Relaxed structures from a DFT study of Cl on O's site in a stack of amorphous SiO2 between Mo(110) electrodes with 1.8 more O per nm²

They can include metastable forms and reference structures, such as a clean host or a free molecule. Learned potentials proposed many of the starting structures, and made any amorphous part.

A periodic cell (ClMo80O87Si42, net moment 1 μB), relaxed in r2SCAN:
210
Lattice="10.3305 0 0 -0.961 10.8722 0 0.6395 -0.0669 28.3016" pbc="T T T"
Mo 0.261 2.461 0.009
Mo 8.018 3.133 0.05
Mo 5.128 6.463 0.038
Mo 7.372 8.585 0.049
Mo -0.437 10.687 0.016
Mo 8.174 0.482 0.122
Mo 2.96 1.745 0.114
Mo 5.35 3.804 0.061
Mo 2.788 4.315 0.058
Mo 7.77 5.908 0.086
Mo 2.458 7.222 0.061
Mo -0.065 7.828 0.06
Mo 2.13 9.905 0.177
Mo 4.405 0.018 2.178
Mo 9.396 1.406 2.208
Mo 6.756 2.125 2.233
Mo 4.163 2.755 2.248
Mo 1.471 3.453 2.223
Mo 9.163 4.133 2.227
Mo 6.535 4.814 2.224
Mo 3.893 5.489 2.19
Mo 1.231 6.159 2.247
Mo 8.925 6.836 2.194
Mo 6.253 7.537 2.189
Mo 3.651 8.192 2.228
Mo 0.996 8.897 2.233
Mo 8.702 9.553 2.176
Mo 6.039 10.277 2.196
Mo 1.691 0.75 2.271
Mo 8.214 0.409 4.439
Mo 7.988 3.115 4.446
Mo 7.73 5.839 4.444
Mo 5.077 6.515 4.442
Mo 2.453 7.19 4.447
Mo -0.198 7.88 4.448
Mo 7.487 8.561 4.427
Mo 4.85 9.23 4.436
Mo 5.581 1.08 4.453
Mo 2.925 1.743 4.453
Mo 0.268 2.462 4.48
Mo 5.33 3.8 4.467
Mo 2.689 4.468 4.451
Mo 0.04 5.172 4.474
Mo 2.209 9.914 4.457
Mo -0.45 10.614 4.457
Mo 4.391 0.061 6.629
Mo 6.299 7.554 6.626
Mo 1.025 8.908 6.642
Mo 1.7 0.772 6.705
Mo 9.403 1.438 6.734
Mo 6.757 2.104 6.71
Mo 4.107 2.786 6.711
Mo 1.472 3.466 6.69
Mo 9.154 4.16 6.717
Mo 6.523 4.798 6.661
Mo 3.861 5.515 6.682
Mo 1.239 6.174 6.72
Mo 8.913 6.89 6.677
Mo 3.652 8.199 6.685
Mo 8.7 9.598 6.703
Mo 6.062 10.241 6.671
Mo 5.615 1.041 8.782
Mo 2.985 1.677 8.786
Mo -0.012 5.137 8.828
Mo 7.722 5.959 8.794
Mo 5.166 6.504 8.752
Mo 4.863 9.311 8.779
Mo 2.217 9.947 8.764
Mo 8.265 0.499 8.862
Mo 0.198 2.582 8.944
Mo 7.864 3.126 8.919
Mo 2.507 7.312 8.943
Mo -0.22 7.931 8.85
Mo -0.386 10.444 8.903
Mo 5.247 3.959 8.952
Mo 2.616 4.395 8.967
Mo 7.38 8.617 8.968
O 1.875 2.761 10.047
O 9.359 6.359 10.319
O 9.855 0.748 10.384
O 4.145 7.006 10.532
O 6.436 3.217 10.597
Si 1.209 8.811 10.816
Si 4.278 5.393 10.915
O 7.065 8.544 10.899
O 2.685 5.081 11.318
O 1.827 9.964 11.817
Si 9.791 6.624 11.898
O 0.647 7.734 11.928
Si 9.812 0.667 12.028
Si 6.518 3.969 12.047
O 8.103 4.478 12.244
O 5.277 5.012 12.188
O 0.233 5.267 12.423
Si 7.616 8.667 12.401
O 8.434 10.069 12.518
O 0.921 0.946 12.644
O 8.88 1.866 12.562
Si 1.785 4.826 12.641
O 8.555 7.343 12.696
O 1.975 3.282 13.055
O 4.11 10.083 13.05
Si 2.504 10.247 13.245
Si 8.366 3.203 13.303
O 6.721 2.98 13.361
O 6.43 8.795 13.506
Si 1.799 1.8 13.671
O 3.137 0.891 13.785
O 2.405 5.731 13.814
Si 5.183 9.578 14.16
O 2.012 9.158 14.361
O 9.266 3.542 14.6
O 6.582 0.056 14.96
O 1.075 2.045 15.115
O 4.411 8.566 15.166
O 5.235 2.444 15.443
Si 2.376 5.492 15.41
Si 2.848 8.507 15.597
Si 0.147 3.262 15.687
O 1.056 4.618 15.827
O 3.713 4.666 15.789
Si 6.24 1.261 15.961
O 2.377 7.003 16.009
O 7.64 1.933 16.401
Si 4.843 3.702 16.385
O 6.235 4.502 16.745
O 2.631 9.46 16.88
O 9.866 2.842 17.144
O 5.533 0.727 17.325
O 5.232 6.808 17.268
Cl 7.664 10.057 17.595
Si 8.326 2.605 17.719
O 0.225 10.183 17.673
O 4.266 3.066 17.765
Si 6.411 5.745 17.772
O 7.971 6.193 17.965
Si 1.795 10.14 18.06
Si 4.58 1.587 18.331
O 3.205 0.769 18.442
Si 4.442 6.635 18.712
Si 9.353 9.827 18.683
O 2.921 6.055 18.814
O 9.351 8.268 19.042
O 7.99 1.673 19.057
O 0.179 6.016 19.076
Si 9.028 6.701 19.125
O 5.615 5.571 19.227
O 4.54 8.081 19.383
O 1.978 9.252 19.377
O 5.384 1.735 19.722
Si 1.634 6.006 19.838
Si 6.838 1.119 20.09
O 5.694 10.374 20.122
O 9.566 10.674 20.06
O 8.274 6.475 20.531
Si 5.05 8.981 20.616
O 1.647 4.65 20.718
O 1.845 7.215 20.898
Si 2.144 8.806 20.91
O 6.248 8.174 21.348
O 3.649 9.172 21.458
O 7.199 1.582 21.585
Si -0.355 10.426 21.628
Si 7.261 6.944 21.687
O 0.98 9.519 21.766
O 6.39 5.688 22.148
Si 1.371 4.18 22.231
O 10.328 3.305 22.341
O 8.653 9.731 22.254
O 0.943 0.886 22.479
O 2.563 3.164 22.713
O 8.115 7.362 23
Si 7.43 1.491 23.162
O 1.335 5.447 23.249
Si 10.371 1.968 23.282
O 4.893 4.117 23.328
O 8.975 1.18 23.489
Si 5.76 5.437 23.598
Si 8.273 8.86 23.557
O 7.227 2.945 23.796
O 6.457 0.428 23.894
Si 3.596 3.404 23.928
O 4.846 6.657 24.098
O 6.952 9.25 24.402
O 9.558 8.952 24.543
O 4.275 9.075 24.716
O 4.054 2.131 24.811
O 0.514 2.476 24.755
O 6.885 5.236 24.773
Si 1.793 5.553 24.823
Si 5.595 10.021 24.888
O 2.957 4.441 24.991
O 2.441 7.051 25.043
Si 7.269 3.725 25.187
Si 4.01 7.534 25.159
O 0.479 5.023 25.675
O 8.677 3.532 25.971
Si 10.393 3.406 26.059
Si 9.699 8.951 26.124
O 6.079 3.155 26.151
Si 4.586 2.326 26.367
O 5.67 10.421 26.462
O 4.582 7.41 26.714
O 0.851 9.245 26.724
O 9.224 7.544 26.848
O 8.785 10.075 26.915
O 2.465 5.573 27.239
Mo 5.516 9.102 28.143
Mo 6.167 0.872 28.246
Mo 0.772 5.099 28.29

A periodic cell (ClMo80O87Si42, net moment 1 μB), relaxed in r2SCAN:
210
Lattice="10.3305 0 0 -0.961 10.8722 0 0.6395 -0.0669 28.3016" pbc="T T T"
Mo 0.247 2.461 0.001
Mo 8.007 3.136 0.05
Mo 5.114 6.464 0.037
Mo -0.453 10.688 0.011
Mo 8.156 0.482 0.119
Mo 2.938 1.747 0.118
Mo 5.337 3.806 0.067
Mo 2.772 4.316 0.058
Mo 7.758 5.912 0.08
Mo 2.447 7.227 0.058
Mo -0.073 7.835 0.066
Mo 7.351 8.588 0.051
Mo 2.117 9.911 0.18
Mo 4.389 0.017 2.178
Mo 9.38 1.407 2.206
Mo 6.74 2.124 2.232
Mo 4.146 2.755 2.248
Mo 1.455 3.454 2.222
Mo 9.146 4.133 2.225
Mo 6.519 4.814 2.225
Mo 3.876 5.49 2.189
Mo 1.215 6.158 2.247
Mo 8.907 6.837 2.192
Mo 6.236 7.536 2.188
Mo 3.634 8.191 2.228
Mo 0.979 8.896 2.234
Mo 8.685 9.554 2.174
Mo 6.022 10.278 2.197
Mo 1.673 0.75 2.271
Mo 8.197 0.409 4.437
Mo 7.971 3.115 4.444
Mo 2.671 4.468 4.449
Mo 7.712 5.839 4.442
Mo 5.059 6.516 4.441
Mo 2.436 7.189 4.447
Mo -0.216 7.88 4.446
Mo 7.47 8.561 4.426
Mo 4.834 9.23 4.434
Mo 5.564 1.081 4.452
Mo 2.908 1.743 4.451
Mo 0.25 2.463 4.478
Mo 5.312 3.801 4.465
Mo 0.022 5.172 4.472
Mo 2.192 9.914 4.456
Mo -0.468 10.614 4.455
Mo 4.374 0.061 6.624
Mo 6.28 7.554 6.624
Mo 1.004 8.907 6.639
Mo 1.682 0.772 6.702
Mo 9.385 1.438 6.732
Mo 6.739 2.104 6.706
Mo 4.088 2.786 6.708
Mo 1.454 3.466 6.688
Mo 9.135 4.159 6.716
Mo 6.504 4.798 6.66
Mo 3.841 5.514 6.68
Mo 1.22 6.173 6.718
Mo 8.895 6.889 6.675
Mo 3.633 8.198 6.682
Mo 8.681 9.599 6.698
Mo 6.044 10.241 6.667
Mo 5.14 6.503 8.747
Mo 5.593 1.036 8.774
Mo 2.968 1.673 8.783
Mo -0.03 5.137 8.827
Mo 7.704 5.96 8.791
Mo -0.242 7.932 8.847
Mo 4.841 9.31 8.777
Mo 2.197 9.94 8.755
Mo 8.246 0.503 8.859
Mo 0.179 2.581 8.943
Mo 7.845 3.124 8.919
Mo 5.229 3.96 8.949
Mo 2.485 7.312 8.94
Mo -0.405 10.445 8.906
Mo 2.596 4.387 8.965
Mo 7.364 8.614 8.951
O 1.857 2.752 10.046
O 9.35 6.362 10.32
O 9.842 0.764 10.386
O 4.095 7.005 10.523
O 6.438 3.263 10.594
Si 1.177 8.861 10.811
Si 4.244 5.395 10.909
O 7.039 8.527 10.877
O 2.66 5.048 11.318
O 1.77 10.002 11.837
Si 9.783 6.644 11.897
O 0.647 7.746 11.901
Si 9.763 0.699 12.03
Si 6.511 4.025 12.036
O 8.086 4.561 12.237
O 5.253 5.044 12.18
O 0.228 5.299 12.45
Si 7.57 8.676 12.381
O 8.895 1.961 12.529
O 8.301 10.125 12.513
O 0.862 0.903 12.699
Si 1.768 4.81 12.652
O 8.557 7.391 12.686
O 1.899 3.259 13.071
O 4.048 10.084 13.059
O 6.724 3.036 13.343
Si 8.364 3.282 13.289
Si 2.445 10.25 13.271
O 6.362 8.744 13.465
Si 1.721 1.787 13.718
O 2.453 5.688 13.809
O 3.064 0.879 13.854
Si 5.136 9.543 14.137
O 1.965 9.124 14.357
O 9.248 3.631 14.591
O 6.563 -0.004 14.946
O 0.971 2.055 15.148
O 4.374 8.535 15.152
Si 2.447 5.454 15.407
O 5.379 2.435 15.475
Si 2.815 8.473 15.584
Si 0.103 3.335 15.701
O 1.113 4.612 15.83
O 3.807 4.648 15.774
Si 6.305 1.189 15.982
O 2.403 6.96 16.008
O 7.774 1.709 16.395
Si 4.932 3.684 16.405
O 6.321 4.446 16.843
O 2.574 9.418 16.867
O 9.765 3.037 17.162
O 5.545 0.689 17.333
O 5.305 6.784 17.254
Si 8.789 1.781 17.667
O 4.282 3.046 17.747
O 0.152 10.116 17.668
Si 6.472 5.733 17.81
Cl 7.528 9.731 17.761
O 8.035 6.157 18.009
Si 1.737 10.129 18.024
O 3.129 0.784 18.298
Si 4.54 1.551 18.291
Si 4.495 6.668 18.694
Si 9.332 9.753 18.737
O 2.979 6.07 18.8
O 7.856 1.801 19.049
O 0.236 5.96 19.092
Si 9.089 6.643 19.177
O 9.44 8.21 19.152
O 5.662 5.625 19.264
O 4.569 8.141 19.316
O 1.988 9.322 19.382
O 5.26 1.649 19.731
Si 1.7 5.995 19.831
Si 6.762 1.159 20.097
O 9.556 10.654 20.074
O 5.734 10.405 20.17
O 8.319 6.401 20.574
Si 5.08 8.991 20.589
O 1.75 4.647 20.721
O 1.88 7.228 20.866
Si 2.166 8.819 20.895
O 6.276 8.144 21.282
O 3.68 9.161 21.437
O 7.09 1.677 21.582
Si -0.343 10.406 21.643
Si 7.266 6.911 21.678
O 1.002 9.513 21.77
O 6.372 5.674 22.15
Si 1.411 4.168 22.218
O 10.361 3.301 22.287
O 8.669 9.7 22.259
O 0.95 0.871 22.486
O 2.579 3.14 22.729
O 8.084 7.345 23.009
Si 7.396 1.524 23.143
Si 10.355 1.972 23.24
O 1.354 5.434 23.238
O 8.95 1.185 23.378
O 4.902 4.106 23.357
Si 5.752 5.441 23.607
Si 8.257 8.842 23.558
O 7.251 2.962 23.824
O 6.445 0.448 23.889
Si 3.602 3.391 23.947
O 4.832 6.661 24.091
O 6.934 9.261 24.384
O 9.535 8.923 24.553
O 0.449 2.481 24.727
O 4.262 9.082 24.706
O 4.054 2.117 24.83
O 6.876 5.256 24.787
Si 1.792 5.546 24.817
Si 5.58 10.034 24.877
O 2.953 4.432 25.001
O 2.432 7.047 25.038
Si 7.261 3.749 25.208
Si 3.998 7.541 25.152
O 0.472 5.022 25.659
Si 10.381 3.408 26.049
O 8.663 3.561 26.005
Si 9.676 8.937 26.131
O 6.064 3.175 26.158
Si 4.587 2.323 26.383
O 5.658 10.424 26.454
O 4.568 7.421 26.709
O 0.829 9.234 26.723
O 9.197 7.534 26.863
O 8.763 10.068 26.913
O 2.45 5.576 27.24
Mo 5.501 9.105 28.136
Mo 6.152 0.872 28.248
Mo 0.76 5.104 28.294

A periodic cell (ClMo80O87Si42), relaxed in HSE06:
210
Lattice="10.3305 0 0 -0.961 10.8722 0 0.6395 -0.0669 28.3016" pbc="T T T"
Mo 0.251 2.463 0.043
Mo 0.139 5.175 0.014
Mo 2.961 1.78 0.136
Mo 8.022 3.132 0.085
Mo 5.345 3.807 0.094
Mo 2.775 4.334 0.09
Mo 7.774 5.906 0.132
Mo 5.116 6.482 0.077
Mo 2.45 7.211 0.078
Mo -0.077 7.831 0.098
Mo 7.376 8.595 0.07
Mo -0.433 10.677 0.058
Mo 8.174 0.47 0.157
Mo 2.121 9.902 0.223
Mo 4.403 0.014 2.17
Mo 9.389 1.404 2.212
Mo 6.748 2.122 2.235
Mo 1.464 3.457 2.227
Mo 9.156 4.128 2.237
Mo 6.531 4.815 2.222
Mo 3.887 5.495 2.186
Mo 1.227 6.156 2.245
Mo 8.918 6.833 2.204
Mo 6.245 7.537 2.188
Mo 3.641 8.191 2.23
Mo 0.992 8.896 2.234
Mo 8.695 9.556 2.186
Mo 6.04 10.277 2.21
Mo 1.681 0.753 2.275
Mo 4.161 2.759 2.252
Mo 8.204 0.402 4.426
Mo 5.576 1.077 4.443
Mo 2.917 1.738 4.434
Mo 7.984 3.113 4.432
Mo 5.32 3.798 4.443
Mo 2.68 4.466 4.433
Mo 7.72 5.835 4.434
Mo 5.068 6.514 4.434
Mo 2.447 7.186 4.431
Mo -0.207 7.876 4.436
Mo 7.479 8.558 4.422
Mo 4.841 9.225 4.416
Mo 2.2 9.911 4.447
Mo -0.457 10.612 4.442
Mo 0.257 2.462 4.467
Mo 0.034 5.172 4.461
Mo 4.381 0.056 6.594
Mo 6.517 4.791 6.641
Mo 3.853 5.505 6.641
Mo 8.898 6.884 6.647
Mo 6.28 7.542 6.587
Mo 1.012 8.903 6.608
Mo 1.689 0.765 6.67
Mo 9.4 1.437 6.707
Mo 6.735 2.096 6.67
Mo 4.091 2.775 6.674
Mo 1.466 3.462 6.66
Mo 9.138 4.155 6.687
Mo 1.227 6.167 6.687
Mo 3.645 8.194 6.658
Mo 8.684 9.588 6.683
Mo 6.059 10.228 6.655
Mo 5.574 1.013 8.694
Mo 2.964 1.666 8.728
Mo 7.701 5.993 8.724
Mo 5.137 6.482 8.707
Mo 4.841 9.28 8.711
Mo 2.179 9.918 8.696
Mo 8.241 0.55 8.812
Mo -0.031 5.13 8.774
Mo -0.235 7.935 8.799
Mo 0.195 2.613 8.871
Mo 7.859 3.046 8.885
Mo 5.229 3.955 8.913
Mo 2.625 4.377 8.896
Mo 2.508 7.303 8.883
Mo 7.371 8.559 8.911
Mo -0.39 10.42 8.871
O 1.862 2.766 9.971
O 9.355 6.334 10.264
O 9.801 0.68 10.362
O 4.107 6.962 10.481
O 6.481 3.274 10.555
O 7.084 8.632 10.846
Si 1.208 8.828 10.755
Si 4.267 5.357 10.867
O 2.696 5.035 11.343
Si 9.8 6.623 11.826
O 0.669 7.704 11.849
O 1.746 9.928 11.868
Si 9.785 0.65 11.99
Si 6.517 3.991 12.008
O 5.273 5.016 12.16
O 8.094 4.495 12.272
Si 7.621 8.676 12.342
O 0.222 5.268 12.403
O 0.903 0.942 12.59
O 8.891 1.87 12.563
Si 1.763 4.807 12.624
O 8.567 7.358 12.627
O 8.402 10.086 12.573
O 4.045 10.02 13.048
O 1.926 3.27 13.102
O 6.702 2.97 13.32
Si 8.342 3.197 13.276
Si 2.443 10.202 13.262
O 6.415 8.757 13.453
Si 1.759 1.764 13.641
O 3.085 0.848 13.817
O 2.349 5.681 13.848
Si 5.141 9.477 14.098
O 1.992 9.145 14.44
O 9.213 3.515 14.621
O 5.522 10.826 14.962
O 1.003 1.972 15.094
O 4.407 8.42 15.093
O 5.174 2.42 15.429
Si 2.339 5.434 15.426
Si 0.114 3.211 15.646
Si 2.867 8.415 15.588
O 3.7 4.653 15.83
Si 6.133 1.197 15.888
O 1.037 4.533 15.887
O 2.339 6.941 16.035
O 7.569 1.863 16.293
Si 4.797 3.656 16.412
O 6.21 4.37 16.869
O 2.793 9.336 16.926
O 9.814 2.713 17.127
O 5.533 0.72 17.32
O 5.291 6.749 17.344
Cl 8.005 10.547 17.393
Si 8.541 1.831 17.536
O 0.37 9.953 17.695
O 4.164 2.99 17.753
Si 6.406 5.634 17.858
O 7.989 5.996 18.072
Si 1.945 9.996 18.09
Si 4.557 1.545 18.328
O 3.233 0.654 18.46
Si 9.514 9.794 18.738
Si 4.489 6.63 18.791
O 8.949 8.322 18.844
O 2.946 6.132 18.912
O 7.932 1.796 19.021
O 0.226 6.294 19.157
Si 8.988 6.723 19.16
O 5.6 5.507 19.303
O 4.677 8.079 19.436
O 2.076 9.156 19.437
O 5.363 1.722 19.712
Si 1.668 6.109 19.947
Si 6.819 1.16 20.109
O 5.801 10.41 20.056
O 9.699 10.613 20.091
O 8.329 6.549 20.604
Si 5.173 9.024 20.636
O 1.58 4.729 20.761
Si 2.278 8.836 21.003
O 1.968 7.254 21.056
O 6.372 8.272 21.394
O 3.784 9.257 21.472
O 7.182 1.636 21.578
Si -0.245 10.444 21.714
Si 7.317 6.998 21.775
O 1.129 9.608 21.816
O 6.396 5.769 22.178
Si 1.373 4.231 22.292
O 8.782 9.703 22.284
O 10.344 3.334 22.352
O 0.989 0.94 22.491
O 2.585 3.22 22.716
O 8.177 7.386 23.077
Si 7.433 1.508 23.172
Si 10.377 2.003 23.298
O 4.919 4.139 23.308
O 1.339 5.471 23.323
O 8.99 1.182 23.392
Si 5.777 5.451 23.631
Si 8.337 8.891 23.622
O 7.246 2.935 23.841
O 6.477 0.413 23.859
Si 3.627 3.43 23.939
O 4.865 6.654 24.152
O 6.996 9.301 24.401
O 9.608 9.004 24.602
O 4.318 9.069 24.704
O 4.079 2.154 24.809
O 0.483 2.48 24.772
O 6.924 5.235 24.766
Si 1.818 5.559 24.912
Si 5.616 10.036 24.906
O 3 4.462 25.001
O 2.466 7.066 25.073
Si 7.272 3.731 25.236
Si 4.031 7.548 25.203
O 0.49 5.003 25.712
O 8.678 3.527 26.004
Si 10.395 3.392 26.119
O 6.051 3.204 26.165
Si 9.726 8.968 26.19
Si 4.572 2.345 26.396
O 5.677 10.436 26.464
O 4.59 7.452 26.753
O 0.877 9.252 26.775
O 9.232 7.56 26.875
O 8.806 10.088 26.965
O 2.451 5.571 27.238
Mo 5.547 9.114 28.165
Mo 6.154 0.869 28.295

A periodic cell (ClMo80O87Si42, net moment 1 μB), relaxed in HSE06:
210
Lattice="10.3305 0 0 -0.961 10.8722 0 0.6395 -0.0669 28.3016" pbc="T T T"
Mo 0.25 2.453 0.04
Mo 0.144 5.16 0.015
Mo -0.431 10.659 0.044
Mo 2.97 1.765 0.148
Mo 8.027 3.13 0.079
Mo 5.355 3.799 0.105
Mo 2.774 4.316 0.108
Mo 7.779 5.908 0.115
Mo 5.121 6.465 0.085
Mo 2.456 7.207 0.095
Mo -0.052 7.834 0.107
Mo 7.364 8.582 0.085
Mo 8.175 0.457 0.156
Mo 2.127 9.902 0.23
Mo 4.407 -0.001 2.175
Mo 9.392 1.395 2.207
Mo 6.753 2.112 2.239
Mo 1.467 3.444 2.229
Mo 9.159 4.118 2.233
Mo 6.538 4.801 2.235
Mo 3.892 5.481 2.196
Mo 8.919 6.821 2.201
Mo 6.247 7.523 2.196
Mo 3.643 8.177 2.243
Mo 0.992 8.884 2.241
Mo 8.696 9.545 2.187
Mo 6.043 10.269 2.215
Mo 1.679 0.741 2.277
Mo 4.166 2.746 2.259
Mo 1.229 6.143 2.258
Mo 8.209 0.397 4.427
Mo 5.583 1.072 4.449
Mo 2.924 1.73 4.436
Mo 7.992 3.103 4.435
Mo 5.327 3.792 4.449
Mo 2.687 4.458 4.441
Mo 7.727 5.825 4.436
Mo 5.072 6.508 4.441
Mo 2.451 7.18 4.437
Mo -0.202 7.868 4.44
Mo 7.485 8.549 4.426
Mo 4.847 9.22 4.423
Mo -0.455 10.606 4.443
Mo 0.26 2.457 4.471
Mo 0.036 5.166 4.464
Mo 2.205 9.906 4.452
Mo 4.388 0.052 6.596
Mo 6.526 4.784 6.641
Mo 3.856 5.501 6.643
Mo 6.286 7.538 6.591
Mo 1.015 8.899 6.609
Mo 1.693 0.765 6.672
Mo 9.403 1.432 6.707
Mo 6.742 2.094 6.678
Mo 4.095 2.772 6.68
Mo 1.471 3.457 6.661
Mo 9.145 4.15 6.701
Mo 1.233 6.161 6.696
Mo 8.906 6.881 6.658
Mo 3.646 8.19 6.664
Mo 8.689 9.587 6.678
Mo 6.063 10.221 6.658
Mo 5.584 1.005 8.701
Mo 2.969 1.665 8.726
Mo 7.713 5.992 8.733
Mo 5.145 6.48 8.698
Mo 4.843 9.291 8.72
Mo 2.183 9.914 8.694
Mo 8.253 0.543 8.807
Mo -0.021 5.136 8.782
Mo -0.23 7.943 8.797
Mo 0.201 2.594 8.882
Mo 7.866 3.055 8.898
Mo 5.234 3.964 8.908
Mo 2.633 4.37 8.917
Mo 2.512 7.307 8.881
Mo 7.377 8.561 8.939
Mo -0.387 10.434 8.856
O 1.871 2.763 9.972
O 9.847 0.744 10.326
O 9.358 6.362 10.254
O 6.496 3.324 10.533
O 4.109 6.988 10.457
O 7.057 8.612 10.841
Si 1.223 8.883 10.773
Si 4.261 5.383 10.864
O 2.677 5.057 11.279
Si 9.786 6.663 11.829
O 0.641 7.767 11.828
O 1.826 9.974 11.835
Si 9.793 0.708 11.972
Si 6.532 4.032 12.002
O 5.268 5.039 12.138
O 8.094 4.566 12.256
O 0.23 5.32 12.375
Si 7.59 8.715 12.352
O 8.925 1.972 12.464
O 8.345 10.145 12.492
O 0.898 0.924 12.62
Si 1.764 4.829 12.598
O 8.558 7.408 12.616
O 1.898 3.28 13.008
O 4.094 10.121 13.069
O 6.731 2.999 13.279
Si 8.369 3.257 13.261
Si 2.489 10.27 13.259
O 6.399 8.794 13.455
Si 1.753 1.803 13.643
O 3.101 0.915 13.78
O 2.405 5.705 13.778
Si 5.178 9.587 14.149
O 2.01 9.188 14.384
O 9.239 3.561 14.585
O 6.605 0.052 14.954
O 1.027 2.048 15.083
O 4.41 8.572 15.153
O 5.283 2.458 15.417
Si 2.382 5.477 15.373
Si 2.851 8.5 15.593
Si 0.123 3.273 15.668
O 1.061 4.609 15.798
O 3.724 4.659 15.751
Si 6.255 1.257 15.951
O 2.385 6.987 15.963
O 7.648 1.911 16.424
Si 4.856 3.706 16.357
O 6.237 4.508 16.744
O 2.638 9.402 16.91
O 9.849 2.872 17.133
O 5.514 0.721 17.289
O 5.255 6.813 17.296
Cl 7.692 10.084 17.644
Si 8.32 2.613 17.729
O 4.263 3.062 17.722
O 0.238 10.108 17.716
Si 6.419 5.734 17.788
O 7.98 6.164 18.001
Si 1.81 10.12 18.071
Si 4.559 1.582 18.287
O 3.179 0.777 18.371
Si 4.461 6.639 18.736
Si 9.364 9.801 18.735
O 2.933 6.083 18.839
O 7.964 1.709 19.084
O 0.195 6.022 19.118
O 9.311 8.246 19.094
O 5.615 5.552 19.233
Si 9.03 6.674 19.164
O 4.581 8.077 19.416
O 2.053 9.311 19.426
O 5.346 1.718 19.686
Si 1.654 6.026 19.87
Si 6.802 1.145 20.101
O 5.701 10.396 20.148
O 9.597 10.645 20.107
O 8.28 6.428 20.568
Si 5.088 8.989 20.636
O 1.692 4.68 20.76
O 1.856 7.246 20.913
Si 2.192 8.827 20.945
O 6.309 8.2 21.345
O 3.7 9.156 21.499
O 7.094 1.634 21.604
Si 7.271 6.94 21.707
Si -0.309 10.425 21.675
O 1.043 9.55 21.81
O 6.352 5.722 22.172
O 10.362 3.321 22.341
Si 1.404 4.193 22.264
O 8.724 9.706 22.318
O 0.967 0.897 22.51
O 2.589 3.172 22.748
O 8.121 7.345 23.023
Si 7.404 1.495 23.165
Si 10.365 1.981 23.274
O 1.358 5.444 23.3
O 8.964 1.192 23.387
O 4.915 4.117 23.373
Si 5.774 5.44 23.636
Si 8.293 8.832 23.596
O 6.475 0.401 23.907
O 7.225 2.91 23.878
Si 3.618 3.4 23.965
O 4.865 6.638 24.185
O 6.973 9.243 24.43
O 9.555 8.88 24.61
O 4.076 2.127 24.845
O 0.448 2.474 24.768
O 6.926 5.234 24.778
O 4.296 9.06 24.753
Si 1.81 5.537 24.875
Si 5.614 10.01 24.917
O 2.971 4.424 25.032
O 2.459 7.035 25.096
Si 7.264 3.73 25.241
Si 4.019 7.531 25.215
O 0.492 5.006 25.719
O 8.664 3.542 26.042
Si 10.384 3.393 26.095
O 6.047 3.218 26.2
Si 9.687 8.902 26.185
Si 4.588 2.326 26.406
O 5.685 10.405 26.492
O 4.579 7.438 26.782
O 0.837 9.203 26.769
O 9.204 7.508 26.931
O 8.788 10.037 26.976
O 2.466 5.561 27.279
Mo 5.54 9.099 28.164
Mo 6.161 0.853 28.291
